Relaxed point defects in O25Ti12 (C2/m)

Each is one defect in a periodic cell, named by the atoms that it adds and removes. Nearby atoms may have rearranged, and its site needn't be the most stable one. Unless it was free, the lattice is the bulk crystal's, which may come from another functional.

One Ti vacancy (O50Ti23), relaxed in r2SCAN:
73
Lattice="-7.5456 -5.6176 -0.0002 7.5456 -5.6176 0.0002 0.7651 16.8529 10.1519" pbc="T T T"
O 1.402 -8.657 0.354
Ti 5.012 -5.638 0.509
Ti -2.514 -3.717 0.507
Ti -2.483 -7.485 0.565
O -3.01 -5.628 0.671
O 4.528 -3.722 0.669
O -2.846 -1.87 0.833
O 1.778 -7.792 1.129
O -0.899 -3.824 1.323
O 1.955 -3.743 1.271
O 1.961 0.019 1.281
O -0.917 0.101 1.337
O -0.917 -7.484 1.395
O -3.699 -3.732 2.183
O 3.895 -1.866 2.209
O -3.738 -0.011 2.163
Ti 0.53 -3.753 2.434
Ti 0.52 0.049 2.438
Ti 3.633 -3.744 2.582
Ti -3.754 -1.869 2.643
Ti 3.64 0.007 2.591
O 0.267 -1.857 2.836
Ti 0.346 3.779 2.765
O 0.303 -5.6 2.928
O 0.29 1.886 2.952
O 2.172 3.777 3.672
O -2.459 -1.853 3.841
O 2.238 0.005 3.79
O 5.072 0.057 3.783
O -2.478 1.822 3.764
O -5.31 1.899 3.785
O -0.332 -0.004 4.427
O 7.217 1.907 4.422
Ti -0.765 -1.857 4.459
O -0.426 3.769 4.484
Ti -0.926 1.803 4.599
Ti -0.927 5.724 4.627
Ti 1.737 0.026 5.62
O -6.44 3.764 5.625
Ti 1.695 3.771 5.592
Ti 1.747 7.513 5.623
O 1.171 1.893 5.699
O 1.161 5.659 5.714
O 6.097 3.74 6.333
O 3.276 3.764 6.322
O -1.377 1.794 6.384
O -1.377 5.768 6.402
O 3.291 7.527 6.419
O -4.284 5.608 6.458
O 0.54 3.777 7.225
O 0.53 11.214 7.238
O 0.613 7.59 7.32
Ti 0.036 9.382 7.438
Ti 4.732 7.576 7.643
Ti -2.902 9.372 7.588
Ti 0.328 1.896 7.656
Ti -2.824 5.557 7.668
Ti 0.335 5.649 7.678
O 4.709 9.374 7.748
O 4.472 5.587 7.931
O -3.073 7.544 7.935
O 1.776 5.658 8.798
O 1.781 13.105 8.759
O -1.061 5.616 8.885
O -1.099 9.38 8.87
O -1.056 13.133 8.878
O 1.665 9.748 9.005
O 4.036 7.416 9.488
O -3.648 9.372 9.517
O 4.013 11.317 9.5
Ti -4.159 11.263 9.594
Ti 3.384 13.077 9.591
O 1.598 10.625 9.823
